Relaxed crystal structures

HgGa4P4Se (R3m), relaxed in HSE06+D3:
{"group": "R3m", "cell": {"a": 3.866, "c": 48.783}, "sites": [["Hg", "3a", 0, 0, 0], ["Ga", "3a", 0, 0, 0.1922], ["Ga", "3a", 0, 0, 0.3982], ["Ga", "3a", 0, 0, 0.5889], ["Ga", "3a", 0, 0, 0.7952], ["P", "3a", 0, 0, 0.0495], ["P", "3a", 0, 0, 0.2404], ["P", "3a", 0, 0, 0.4463], ["P", "3a", 0, 0, 0.8433], ["Se", "3a", 0, 0, 0.6379]]}

CdGa4Sb4Te (R3m), relaxed in HSE06+D3:
{"group": "R3m", "cell": {"a": 4.308, "c": 53.584}, "sites": [["Cd", "3a", 0, 0, 0], ["Ga", "3a", 0, 0, 0.1968], ["Ga", "3a", 0, 0, 0.4002], ["Ga", "3a", 0, 0, 0.5949], ["Ga", "3a", 0, 0, 0.7985], ["Sb", "3a", 0, 0, 0.0509], ["Sb", "3a", 0, 0, 0.246], ["Sb", "3a", 0, 0, 0.4493], ["Sb", "3a", 0, 0, 0.8476], ["Te", "3a", 0, 0, 0.6436]]}
